Relaxed structures from a DFT study of an adlayer of hfac on Ru(0001)

They can include metastable forms and reference structures, such as a clean host or a free molecule. Learned potentials proposed many of the starting structures, and made any amorphous part.

A slab (C10F12H2O4Ru100), relaxed in rev-vdW-DF2 with the first 50 atoms held:
128
Lattice="13.5531 0 0 -6.7765 11.7373 0 0 0 27.5" pbc="T T F"
Ru 0 1.565 6
Ru 2.711 1.565 6
Ru 5.421 1.565 6
Ru 8.132 1.565 6
Ru 10.842 1.565 6
Ru -1.355 3.912 6
Ru 1.355 3.912 6
Ru 4.066 3.912 6
Ru 6.777 3.912 6
Ru 9.487 3.912 6
Ru -2.711 6.26 6
Ru 0 6.26 6
Ru 2.711 6.26 6
Ru 5.421 6.26 6
Ru 8.132 6.26 6
Ru -4.066 8.607 6
Ru -1.355 8.607 6
Ru 1.355 8.607 6
Ru 4.066 8.607 6
Ru 6.776 8.607 6
Ru -5.421 10.955 6
Ru -2.711 10.955 6
Ru 0 10.955 6
Ru 2.711 10.955 6
Ru 5.421 10.955 6
Ru 1.355 0.782 8.138
Ru 4.066 0.782 8.138
Ru 6.777 0.782 8.138
Ru 9.487 0.782 8.138
Ru 12.198 0.782 8.138
Ru 0 3.13 8.138
Ru 2.711 3.13 8.138
Ru 5.421 3.13 8.138
Ru 8.132 3.13 8.138
Ru 10.843 3.13 8.138
Ru -1.355 5.477 8.138
Ru 1.355 5.477 8.138
Ru 4.066 5.477 8.138
Ru 6.777 5.477 8.138
Ru 9.487 5.477 8.138
Ru -2.711 7.825 8.138
Ru 0 7.825 8.138
Ru 2.711 7.825 8.138
Ru 5.421 7.825 8.138
Ru 8.132 7.825 8.138
Ru -4.066 10.172 8.138
Ru -1.355 10.172 8.138
Ru 1.355 10.172 8.138
Ru 4.066 10.172 8.138
Ru 6.777 10.172 8.138
Ru -5.415 10.972 10.239
Ru 0.021 1.573 10.251
Ru 2.723 1.579 10.279
Ru 5.427 1.562 10.27
Ru 8.133 1.569 10.294
Ru 10.863 1.569 10.279
Ru -1.348 3.916 10.279
Ru 1.351 3.924 10.287
Ru 4.074 3.922 10.283
Ru 6.776 3.92 10.292
Ru 9.493 3.919 10.283
Ru -2.709 6.262 10.273
Ru 0 6.254 10.282
Ru 2.717 6.264 10.278
Ru 5.424 6.264 10.279
Ru 8.135 6.259 10.28
Ru -4.067 8.604 10.269
Ru -1.354 8.602 10.268
Ru 1.366 8.611 10.282
Ru 4.072 8.601 10.277
Ru 6.777 8.611 10.277
Ru -2.714 10.949 10.252
Ru -0.007 10.96 10.265
Ru 2.705 10.951 10.278
Ru 5.413 10.953 10.256
Ru 1.387 0.8 12.316
Ru 9.559 0.762 12.337
Ru 0.016 3.145 12.335
Ru 2.689 3.161 12.334
Ru 8.177 3.168 12.325
Ru 10.856 3.163 12.34
Ru -1.352 5.481 12.338
Ru 1.36 5.482 12.343
Ru 4.072 5.477 12.335
Ru 6.78 5.49 12.333
Ru 9.495 5.484 12.341
Ru -2.721 7.824 12.335
Ru 0.003 7.793 12.333
Ru 2.673 7.806 12.332
Ru 8.159 7.808 12.336
Ru -4.089 10.155 12.312
Ru 1.307 10.196 12.345
Ru 4.017 0.769 12.388
Ru 12.24 0.808 12.376
Ru 5.453 3.128 12.37
Ru 5.401 7.857 12.375
Ru -1.409 10.124 12.387
Ru 4.005 10.133 12.449
Ru 6.808 10.176 12.357
Ru 6.842 0.819 12.46
O 5.9 1.92 14.087
O 5.023 9.087 14.119
O 0.528 11.203 14.086
O 3.579 11.55 14.113
C 4.767 1.152 14.341
C -0.706 10.616 14.341
C 11.583 0.389 14.376
C 6.14 9.874 14.358
C -1.903 11.44 14.445
C 6.009 11.321 14.463
H 0.073 0.078 14.955
F 10.605 2.498 14.996
F 7.465 7.983 15.033
H -2.733 10.962 14.97
F 3.487 3.059 15.061
F 0.303 8.557 15.068
C 11.489 1.527 15.387
C 3.869 1.794 15.397
C 7.079 9.245 15.383
C -0.601 9.523 15.403
F -5.341 9.977 15.549
F 2.734 1.075 15.6
F -0.87 2.134 15.587
F -1.788 8.907 15.615
F 11.052 1.075 16.582
F 4.508 1.885 16.583
F 6.483 9.143 16.591
F -0.192 10.04 16.583

A slab (C10F12H2O4Ru100), relaxed in rev-vdW-DF2 with the first 50 atoms held:
128
Lattice="13.5531 0 0 -6.7765 11.7373 0 0 0 27.5" pbc="T T F"
Ru 0 1.565 6
Ru 2.711 1.565 6
Ru 5.421 1.565 6
Ru 8.132 1.565 6
Ru 10.842 1.565 6
Ru -1.355 3.912 6
Ru 1.355 3.912 6
Ru 4.066 3.912 6
Ru 6.777 3.912 6
Ru 9.487 3.912 6
Ru -2.711 6.26 6
Ru 0 6.26 6
Ru 2.711 6.26 6
Ru 5.421 6.26 6
Ru 8.132 6.26 6
Ru -4.066 8.607 6
Ru -1.355 8.607 6
Ru 1.355 8.607 6
Ru 4.066 8.607 6
Ru 6.776 8.607 6
Ru -5.421 10.955 6
Ru -2.711 10.955 6
Ru 0 10.955 6
Ru 2.711 10.955 6
Ru 5.421 10.955 6
Ru 1.355 0.782 8.138
Ru 4.066 0.782 8.138
Ru 6.777 0.782 8.138
Ru 9.487 0.782 8.138
Ru 12.198 0.782 8.138
Ru 0 3.13 8.138
Ru 2.711 3.13 8.138
Ru 5.421 3.13 8.138
Ru 8.132 3.13 8.138
Ru 10.843 3.13 8.138
Ru -1.355 5.477 8.138
Ru 1.355 5.477 8.138
Ru 4.066 5.477 8.138
Ru 6.777 5.477 8.138
Ru 9.487 5.477 8.138
Ru -2.711 7.825 8.138
Ru 0 7.825 8.138
Ru 2.711 7.825 8.138
Ru 5.421 7.825 8.138
Ru 8.132 7.825 8.138
Ru -4.066 10.172 8.138
Ru -1.355 10.172 8.138
Ru 1.355 10.172 8.138
Ru 4.066 10.172 8.138
Ru 6.777 10.172 8.138
Ru 5.414 1.562 10.246
Ru 10.841 1.545 10.285
Ru 0.001 1.557 10.275
Ru 2.705 1.567 10.266
Ru 8.132 1.571 10.27
Ru -1.345 3.913 10.28
Ru 1.367 3.915 10.282
Ru 4.066 3.917 10.271
Ru 6.774 3.909 10.266
Ru 9.479 3.918 10.283
Ru -2.695 6.266 10.265
Ru 0.002 6.26 10.273
Ru 2.707 6.258 10.29
Ru 5.424 6.262 10.279
Ru 8.124 6.258 10.281
Ru -4.07 8.606 10.272
Ru -1.348 8.619 10.255
Ru 1.361 8.599 10.285
Ru 4.075 8.611 10.287
Ru 6.769 8.611 10.284
Ru -5.423 10.949 10.274
Ru 5.427 10.948 10.271
Ru -2.716 10.952 10.262
Ru 0.012 10.957 10.266
Ru 2.718 10.958 10.285
Ru 1.357 0.774 12.334
Ru 4.031 0.764 12.317
Ru 12.213 0.769 12.34
Ru 0.014 3.062 12.325
Ru 2.712 3.11 12.335
Ru 10.897 3.087 12.307
Ru 4.039 5.486 12.335
Ru 9.567 5.506 12.332
Ru 2.752 7.848 12.34
Ru 5.43 7.816 12.337
Ru 8.11 7.843 12.335
Ru 1.363 10.149 12.333
Ru -4.062 10.179 12.332
Ru -1.362 10.213 12.32
Ru 4.071 10.177 12.338
Ru 6.782 10.17 12.341
Ru 6.742 0.746 12.385
Ru 9.488 0.805 12.37
Ru 5.362 3.116 12.393
Ru 8.196 3.166 12.441
Ru -1.349 5.398 12.445
Ru 1.349 5.444 12.367
Ru 6.815 5.458 12.352
Ru -2.718 7.89 12.38
Ru 0.021 7.887 12.417
O 8.668 1.856 14.076
O 7.269 4.286 14.081
O 0.052 5.619 14.059
O -2.761 5.665 14.083
C 7.435 1.262 14.336
C 6.132 3.529 14.337
C -2.645 7.032 14.332
C 6.231 2.081 14.436
C -0.026 6.977 14.356
C -1.321 7.634 14.458
H 5.407 1.602 14.969
F 4.812 5.431 15.004
F 8.61 7.221 15.015
H -1.304 8.583 14.996
F 2.273 7.126 15.064
F 1.787 11.068 15.175
C 7.563 0.209 15.432
C 5.232 4.185 15.383
C -3.654 7.494 15.382
C 0.978 7.335 15.451
F 4.122 3.451 15.628
F -3.576 8.826 15.61
F -0.362 11.239 15.592
F 0.877 8.623 15.831
F 0.777 6.563 16.542
F 7.845 0.788 16.623
F 5.89 4.342 16.551
F -3.45 6.863 16.558

A slab (C15F18H3O6Ru100), relaxed in rev-vdW-DF2 with the first 50 atoms held:
142
Lattice="13.5531 0 0 -6.7765 11.7373 0 0 0 27.5" pbc="T T F"
Ru 0 1.565 6
Ru 2.711 1.565 6
Ru 5.421 1.565 6
Ru 8.132 1.565 6
Ru 10.842 1.565 6
Ru -1.355 3.912 6
Ru 1.355 3.912 6
Ru 4.066 3.912 6
Ru 6.777 3.912 6
Ru 9.487 3.912 6
Ru -2.711 6.26 6
Ru 0 6.26 6
Ru 2.711 6.26 6
Ru 5.421 6.26 6
Ru 8.132 6.26 6
Ru -4.066 8.607 6
Ru -1.355 8.607 6
Ru 1.355 8.607 6
Ru 4.066 8.607 6
Ru 6.776 8.607 6
Ru -5.421 10.955 6
Ru -2.711 10.955 6
Ru 0 10.955 6
Ru 2.711 10.955 6
Ru 5.421 10.955 6
Ru 1.355 0.782 8.138
Ru 4.066 0.782 8.138
Ru 6.777 0.782 8.138
Ru 9.487 0.782 8.138
Ru 12.198 0.782 8.138
Ru 0 3.13 8.138
Ru 2.711 3.13 8.138
Ru 5.421 3.13 8.138
Ru 8.132 3.13 8.138
Ru 10.843 3.13 8.138
Ru -1.355 5.477 8.138
Ru 1.355 5.477 8.138
Ru 4.066 5.477 8.138
Ru 6.777 5.477 8.138
Ru 9.487 5.477 8.138
Ru -2.711 7.825 8.138
Ru 0 7.825 8.138
Ru 2.711 7.825 8.138
Ru 5.421 7.825 8.138
Ru 8.132 7.825 8.138
Ru -4.066 10.172 8.138
Ru -1.355 10.172 8.138
Ru 1.355 10.172 8.138
Ru 4.066 10.172 8.138
Ru 6.777 10.172 8.138
Ru 5.414 6.243 10.238
Ru 0.009 1.556 10.275
Ru 2.722 1.569 10.26
Ru 5.422 1.55 10.287
Ru 8.134 1.566 10.293
Ru 10.834 1.564 10.279
Ru -1.364 3.904 10.266
Ru 1.343 3.919 10.27
Ru 4.076 3.897 10.271
Ru 6.784 3.909 10.29
Ru 9.482 3.914 10.286
Ru -2.706 6.248 10.258
Ru -0.003 6.27 10.283
Ru 2.716 6.266 10.281
Ru 8.116 6.266 10.256
Ru -4.081 8.603 10.252
Ru -1.353 8.603 10.285
Ru 1.366 8.606 10.304
Ru 4.047 8.617 10.253
Ru 6.779 8.616 10.262
Ru -5.418 10.944 10.269
Ru -2.719 10.937 10.252
Ru -0.006 10.955 10.291
Ru 2.689 10.96 10.276
Ru 5.422 10.954 10.27
Ru 9.489 0.781 12.33
Ru 12.191 0.807 12.328
Ru 0.073 3.107 12.33
Ru 8.108 3.119 12.348
Ru 10.875 3.169 12.344
Ru 1.364 5.494 12.329
Ru 4.085 5.511 12.33
Ru 6.784 5.486 12.322
Ru -2.719 7.847 12.334
Ru 5.458 7.827 12.295
Ru 8.113 7.823 12.309
Ru -4.065 10.138 12.313
Ru -1.351 10.191 12.333
Ru 1.34 10.177 12.334
Ru 4.1 10.229 12.339
Ru 4.084 0.735 12.406
Ru 1.374 0.761 12.356
Ru 6.804 0.758 12.352
Ru 5.397 3.115 12.358
Ru 2.711 3.174 12.403
Ru -1.311 5.437 12.425
Ru 9.444 5.497 12.411
Ru -0.04 7.814 12.371
Ru 6.714 10.168 12.371
Ru 2.736 7.837 12.502
O 1.266 2.865 14.098
O 4.095 2.922 14.073
O -2.261 4.292 14.118
O -0.971 6.789 14.079
O 5.326 9.905 14.058
O 3.932 5.755 14.307
C -2.219 7.339 14.335
C 5.161 8.513 14.285
C 1.397 1.515 14.36
C 4.011 1.581 14.39
C 10.153 5.015 14.395
C 2.719 0.921 14.484
C -3.38 6.454 14.469
C 3.203 6.859 14.523
C 3.718 8.191 14.502
F 12.614 1.147 14.856
F 8.809 3.075 14.902
F 1.258 5.537 14.855
F 6.322 1.371 15.048
H 9.32 6.907 14.98
H 3.137 8.948 15.043
H -4.038 11.694 14.997
F 7.41 8.397 15.129
F -1.129 9.298 15.143
C 0.35 1.02 15.353
C 9.232 4.299 15.378
C 2.02 6.542 15.425
C 6.096 8.102 15.42
C -2.128 8.418 15.405
C 5.027 1.227 15.475
F -3.287 9.122 15.517
F 8.123 5.01 15.654
F 6.038 6.79 15.7
F 1.218 7.592 15.665
F -6.257 11.464 15.678
F -1.885 11.7 15.914
F 0.373 1.746 16.486
F 4.884 2.053 16.534
F 9.872 4.046 16.536
F 2.441 6.062 16.61
F -1.87 7.881 16.62
F 5.805 8.779 16.559

A slab (C15F18H3O6Ru100), relaxed in rev-vdW-DF2 with the first 50 atoms held:
142
Lattice="13.5531 0 0 -6.7765 11.7373 0 0 0 27.5" pbc="T T F"
Ru 0 1.565 6
Ru 2.711 1.565 6
Ru 5.421 1.565 6
Ru 8.132 1.565 6
Ru 10.842 1.565 6
Ru -1.355 3.912 6
Ru 1.355 3.912 6
Ru 4.066 3.912 6
Ru 6.777 3.912 6
Ru 9.487 3.912 6
Ru -2.711 6.26 6
Ru 0 6.26 6
Ru 2.711 6.26 6
Ru 5.421 6.26 6
Ru 8.132 6.26 6
Ru -4.066 8.607 6
Ru -1.355 8.607 6
Ru 1.355 8.607 6
Ru 4.066 8.607 6
Ru 6.776 8.607 6
Ru -5.421 10.955 6
Ru -2.711 10.955 6
Ru 0 10.955 6
Ru 2.711 10.955 6
Ru 5.421 10.955 6
Ru 1.355 0.782 8.138
Ru 4.066 0.782 8.138
Ru 6.777 0.782 8.138
Ru 9.487 0.782 8.138
Ru 12.198 0.782 8.138
Ru 0 3.13 8.138
Ru 2.711 3.13 8.138
Ru 5.421 3.13 8.138
Ru 8.132 3.13 8.138
Ru 10.843 3.13 8.138
Ru -1.355 5.477 8.138
Ru 1.355 5.477 8.138
Ru 4.066 5.477 8.138
Ru 6.777 5.477 8.138
Ru 9.487 5.477 8.138
Ru -2.711 7.825 8.138
Ru 0 7.825 8.138
Ru 2.711 7.825 8.138
Ru 5.421 7.825 8.138
Ru 8.132 7.825 8.138
Ru -4.066 10.172 8.138
Ru -1.355 10.172 8.138
Ru 1.355 10.172 8.138
Ru 4.066 10.172 8.138
Ru 6.777 10.172 8.138
Ru 2.724 1.576 10.249
Ru -5.429 10.934 10.242
Ru 10.85 1.539 10.31
Ru -0.016 1.559 10.252
Ru 5.416 1.573 10.251
Ru 8.135 1.571 10.268
Ru -1.362 3.913 10.285
Ru 1.371 3.918 10.277
Ru 4.067 3.916 10.295
Ru 6.77 3.906 10.27
Ru 9.478 3.915 10.291
Ru -2.693 6.268 10.263
Ru -0.001 6.266 10.268
Ru 2.711 6.261 10.29
Ru 5.42 6.263 10.28
Ru 8.131 6.253 10.28
Ru -4.063 8.603 10.271
Ru -1.346 8.619 10.255
Ru 1.36 8.599 10.281
Ru 4.074 8.61 10.29
Ru 6.768 8.596 10.281
Ru -2.718 10.951 10.266
Ru 0.012 10.953 10.258
Ru 2.715 10.964 10.292
Ru 5.426 10.952 10.278
Ru 1.394 0.768 12.286
Ru 4.058 0.753 12.312
Ru 0.057 3.107 12.313
Ru 10.878 3.103 12.311
Ru 1.329 5.493 12.346
Ru 4.039 5.498 12.337
Ru 6.82 5.466 12.34
Ru 9.572 5.503 12.326
Ru 2.74 7.836 12.336
Ru 5.428 7.782 12.326
Ru 8.132 7.817 12.323
Ru -4.038 10.173 12.316
Ru -1.367 10.215 12.315
Ru 1.346 10.15 12.329
Ru 4.026 10.178 12.341
Ru 6.79 10.158 12.347
Ru 6.731 0.756 12.352
Ru 9.447 0.817 12.37
Ru 2.657 3.115 12.386
Ru 5.379 3.127 12.418
Ru 8.185 3.166 12.442
Ru -1.35 5.411 12.444
Ru -2.712 7.882 12.385
Ru 0.018 7.898 12.42
Ru 12.218 0.759 12.512
O 8.598 1.841 14.089
O 1.262 2.791 14.066
O 7.314 4.349 14.076
O 0.045 5.629 14.056
O -2.77 5.655 14.088
C 7.33 1.301 14.319
C 1.085 1.4 14.291
C -2.661 7.022 14.336
O 6.621 10.383 14.326
C 6.16 3.638 14.364
C -0.041 6.983 14.363
C -0.36 1.088 14.504
C 6.183 2.199 14.461
C -1.342 7.63 14.471
C 5.896 11.493 14.529
F 4.858 5.588 14.947
F 8.571 7.271 14.938
F 3.973 10.152 14.917
H 5.342 1.767 15.002
F 2.265 7.232 15.04
H -1.331 8.58 15.009
F 1.464 10.952 15.045
F 3.342 1.055 15.062
H -0.935 1.847 15.05
C 7.367 0.202 15.375
C 2.014 0.956 15.42
C 5.29 4.362 15.394
C -3.694 7.495 15.36
C 4.719 11.193 15.443
C 0.965 7.331 15.463
F -0.627 11.36 15.548
F 10.674 0.5 15.635
F -3.586 8.817 15.615
F 4.191 3.66 15.724
F -4.96 11.421 15.798
F 0.795 8.58 15.935
F 1.863 1.74 16.514
F 5.995 4.599 16.519
F 0.837 6.474 16.498
F -3.559 6.832 16.527
F 7.757 0.684 16.576
F 5.147 10.771 16.648

A slab (C15F18H3O6Ru100), relaxed in rev-vdW-DF2 with the first 50 atoms held:
142
Lattice="13.5531 0 0 -6.7765 11.7373 0 0 0 27.5" pbc="T T F"
Ru 0 1.565 6
Ru 2.711 1.565 6
Ru 5.421 1.565 6
Ru 8.132 1.565 6
Ru 10.842 1.565 6
Ru -1.355 3.912 6
Ru 1.355 3.912 6
Ru 4.066 3.912 6
Ru 6.777 3.912 6
Ru 9.487 3.912 6
Ru -2.711 6.26 6
Ru 0 6.26 6
Ru 2.711 6.26 6
Ru 5.421 6.26 6
Ru 8.132 6.26 6
Ru -4.066 8.607 6
Ru -1.355 8.607 6
Ru 1.355 8.607 6
Ru 4.066 8.607 6
Ru 6.776 8.607 6
Ru -5.421 10.955 6
Ru -2.711 10.955 6
Ru 0 10.955 6
Ru 2.711 10.955 6
Ru 5.421 10.955 6
Ru 1.355 0.782 8.138
Ru 4.066 0.782 8.138
Ru 6.777 0.782 8.138
Ru 9.487 0.782 8.138
Ru 12.198 0.782 8.138
Ru 0 3.13 8.138
Ru 2.711 3.13 8.138
Ru 5.421 3.13 8.138
Ru 8.132 3.13 8.138
Ru 10.843 3.13 8.138
Ru -1.355 5.477 8.138
Ru 1.355 5.477 8.138
Ru 4.066 5.477 8.138
Ru 6.777 5.477 8.138
Ru 9.487 5.477 8.138
Ru -2.711 7.825 8.138
Ru 0 7.825 8.138
Ru 2.711 7.825 8.138
Ru 5.421 7.825 8.138
Ru 8.132 7.825 8.138
Ru -4.066 10.172 8.138
Ru -1.355 10.172 8.138
Ru 1.355 10.172 8.138
Ru 4.066 10.172 8.138
Ru 6.777 10.172 8.138
Ru 9.494 3.898 10.238
Ru 0.01 1.568 10.272
Ru 2.72 1.555 10.267
Ru 5.428 1.564 10.286
Ru 8.123 1.562 10.289
Ru 10.832 1.552 10.271
Ru -1.36 3.916 10.281
Ru 1.357 3.922 10.284
Ru 4.061 3.899 10.258
Ru 6.79 3.917 10.257
Ru -2.694 6.269 10.255
Ru -0.012 6.26 10.306
Ru 2.71 6.256 10.284
Ru 5.435 6.255 10.252
Ru 8.131 6.269 10.264
Ru -4.07 8.607 10.271
Ru -1.333 8.613 10.276
Ru 1.36 8.605 10.292
Ru 4.072 8.589 10.254
Ru 6.772 8.597 10.268
Ru -5.428 10.947 10.276
Ru 2.713 10.941 10.287
Ru -2.701 10.952 10.282
Ru -0.001 10.955 10.292
Ru 5.412 10.959 10.261
Ru 1.284 0.759 12.334
Ru 4.033 0.82 12.346
Ru 6.801 0.77 12.347
Ru -0.01 3.145 12.329
Ru 8.128 3.138 12.322
Ru 10.822 3.164 12.33
Ru 4.078 5.494 12.335
Ru 6.796 5.475 12.309
Ru 9.454 5.478 12.297
Ru 0.012 7.83 12.334
Ru 2.708 7.84 12.333
Ru 5.425 7.789 12.313
Ru -2.744 7.882 12.34
Ru -4.055 10.197 12.329
Ru -1.349 10.17 12.33
Ru 9.515 0.77 12.357
Ru 12.198 0.826 12.403
Ru 2.668 3.094 12.422
Ru 5.468 3.145 12.41
Ru 1.399 5.462 12.369
Ru 8.192 7.819 12.375
Ru 1.335 10.148 12.352
Ru 4.055 10.125 12.407
Ru 6.766 10.151 12.353
Ru -1.375 5.488 12.498
O 0.084 0.515 14.098
O 10.808 0.574 14.076
O 3.626 1.943 14.12
O 2.331 4.441 14.084
O -3.969 7.554 14.058
O 10.988 3.408 14.307
C 3.58 4.989 14.338
C 9.754 6.163 14.287
C 4.764 2.666 14.397
C 6.729 10.9 14.358
C 4.116 10.972 14.394
C 4.741 4.105 14.473
C -1.839 4.512 14.524
C -2.355 5.843 14.502
C 5.405 10.309 14.487
F 6.111 0.727 14.902
F 0.105 3.191 14.859
F -4.491 10.539 14.869
H 5.595 4.558 14.982
H -1.774 6.601 15.042
H 5.383 9.344 14.998
F 1.799 10.739 15.032
F 7.506 6.03 15.131
F 2.496 6.957 15.129
C 5.687 1.951 15.379
C -0.656 4.196 15.427
C 8.822 5.75 15.423
C 3.492 6.075 15.401
C -5.78 10.407 15.357
F 4.652 6.775 15.511
C 3.093 10.614 15.471
F 6.796 2.662 15.655
F 8.893 4.44 15.709
F 0.146 5.247 15.666
F 7.604 9.112 15.679
F 3.239 9.354 15.921
F 5.048 1.696 16.537
F -5.816 11.132 16.492
F 3.216 11.448 16.525
F -1.078 3.718 16.612
F 3.227 5.549 16.62
F 9.106 6.435 16.558

A slab (C15F18H3O6Ru100), relaxed in rev-vdW-DF2 with the first 50 atoms held:
142
Lattice="13.5531 0 0 -6.7765 11.7373 0 0 0 27.5" pbc="T T F"
Ru 0 1.565 6
Ru 2.711 1.565 6
Ru 5.421 1.565 6
Ru 8.132 1.565 6
Ru 10.842 1.565 6
Ru -1.355 3.912 6
Ru 1.355 3.912 6
Ru 4.066 3.912 6
Ru 6.777 3.912 6
Ru 9.487 3.912 6
Ru -2.711 6.26 6
Ru 0 6.26 6
Ru 2.711 6.26 6
Ru 5.421 6.26 6
Ru 8.132 6.26 6
Ru -4.066 8.607 6
Ru -1.355 8.607 6
Ru 1.355 8.607 6
Ru 4.066 8.607 6
Ru 6.776 8.607 6
Ru -5.421 10.955 6
Ru -2.711 10.955 6
Ru 0 10.955 6
Ru 2.711 10.955 6
Ru 5.421 10.955 6
Ru 1.355 0.782 8.138
Ru 4.066 0.782 8.138
Ru 6.777 0.782 8.138
Ru 9.487 0.782 8.138
Ru 12.198 0.782 8.138
Ru 0 3.13 8.138
Ru 2.711 3.13 8.138
Ru 5.421 3.13 8.138
Ru 8.132 3.13 8.138
Ru 10.843 3.13 8.138
Ru -1.355 5.477 8.138
Ru 1.355 5.477 8.138
Ru 4.066 5.477 8.138
Ru 6.777 5.477 8.138
Ru 9.487 5.477 8.138
Ru -2.711 7.825 8.138
Ru 0 7.825 8.138
Ru 2.711 7.825 8.138
Ru 5.421 7.825 8.138
Ru 8.132 7.825 8.138
Ru -4.066 10.172 8.138
Ru -1.355 10.172 8.138
Ru 1.355 10.172 8.138
Ru 4.066 10.172 8.138
Ru 6.777 10.172 8.138
Ru 6.769 3.896 10.239
Ru 5.431 1.55 10.271
Ru -0.009 1.556 10.266
Ru 2.698 1.571 10.27
Ru 8.139 1.561 10.29
Ru 10.837 1.567 10.286
Ru -1.351 3.9 10.259
Ru 1.352 3.922 10.282
Ru 4.071 3.918 10.281
Ru 9.472 3.918 10.257
Ru -2.726 6.255 10.252
Ru 0.002 6.255 10.285
Ru 2.721 6.258 10.304
Ru 5.402 6.27 10.253
Ru 8.134 6.268 10.262
Ru -4.062 8.597 10.269
Ru -1.363 8.589 10.252
Ru 1.35 8.607 10.291
Ru 4.044 8.612 10.276
Ru 6.777 8.606 10.27
Ru -5.412 10.946 10.275
Ru 0 10.94 10.287
Ru -2.699 10.959 10.261
Ru 2.713 10.956 10.293
Ru 5.413 10.954 10.279
Ru 1.428 0.759 12.329
Ru 9.462 0.77 12.348
Ru 12.231 0.82 12.343
Ru 2.719 3.146 12.329
Ru 8.139 3.138 12.322
Ru 5.44 3.163 12.33
Ru -1.364 5.499 12.334
Ru 6.812 5.479 12.295
Ru 9.468 5.475 12.309
Ru -2.71 7.79 12.313
Ru 0.004 7.843 12.333
Ru 2.696 7.829 12.334
Ru 5.455 7.88 12.339
Ru 4.067 10.171 12.33
Ru 6.77 10.196 12.328
Ru 4.066 0.827 12.402
Ru 6.753 0.767 12.359
Ru 0.045 3.089 12.425
Ru 10.798 3.149 12.415
Ru 1.315 5.465 12.371
Ru 8.069 7.821 12.371
Ru -1.336 10.125 12.406
Ru 1.383 10.148 12.351
Ru -4.047 10.15 12.357
Ru 4.092 5.489 12.502
O 2.619 0.519 14.099
O 5.449 0.574 14.073
O -0.901 1.942 14.116
O 0.385 4.44 14.079
O 6.682 7.557 14.058
O 5.287 3.406 14.307
C -0.865 4.989 14.334
C 6.517 6.165 14.285
C 11.512 2.662 14.397
C -4.027 10.906 14.361
C -1.413 10.97 14.39
C -2.024 4.101 14.471
C 4.559 4.51 14.523
C 5.074 5.842 14.503
C -2.706 10.311 14.485
F 10.179 0.717 14.912
F 2.613 3.189 14.855
F 7.189 10.537 14.854
H 10.677 4.551 14.986
H 4.493 6.598 15.044
H -2.686 9.346 14.996
F 8.767 6.045 15.123
F 0.221 6.952 15.137
F 0.897 10.76 15.055
C 10.598 1.943 15.385
C 3.375 4.193 15.425
C 7.454 5.753 15.418
C -0.776 6.07 15.403
C -5.076 10.412 15.353
F -1.937 6.771 15.514
C -0.399 10.616 15.477
F 9.487 2.65 15.666
F 7.394 4.44 15.696
F 2.573 5.245 15.665
F -4.905 9.119 15.68
F -0.537 9.351 15.915
F 11.246 1.695 16.54
F -5.054 11.14 16.485
F -0.546 11.441 16.536
F 3.795 3.713 16.61
F -0.515 5.537 16.62
F 7.168 6.429 16.558
